Relaxed surfaces of PbMgSi4Nb12C6 (P-6)

Miller indices refer to the conventional cell with roughly a = 5.5 Å, c = 13.2 Å. A slab's termination, or an adsorbate's site, needn't be the most stable one. Unless it was free, the lattice is the bulk crystal's, which may come from another functional.

A (0001) slab (6 C, 1 Mg, 12 Nb, 1 Pb and 4 Si atoms), relaxed in r2SCAN with the first 9 atoms held:
24
Lattice="5.5407 0 0 -2.7703 4.7984 0 0 0 25.6689" pbc="T T F"
Si -0.919 1.609 11.696
Si 1.836 3.198 11.696
Si -0.917 4.789 11.696
Nb 0 0 13.608
Nb 2.77 1.599 13.584
Nb 0 3.199 13.627
C 0.91 1.595 14.826
C -1.844 3.213 14.826
C 0.935 4.789 14.826
Nb 1.846 0 7.446
Nb -0.924 1.599 7.446
Nb 1.847 3.199 7.446
C 3.694 0.003 8.549
C 0.926 1.598 8.549
C 3.691 3.197 8.549
Nb 0 0 9.791
Nb 2.77 1.599 9.793
Nb 0 3.199 9.781
Nb 1.858 0.031 16.003
Nb 4.585 1.594 16.003
Nb 1.868 3.174 16.003
Si 2.77 1.599 17.977
Mg 0 3.199 18.368
Pb 0 0 18.603
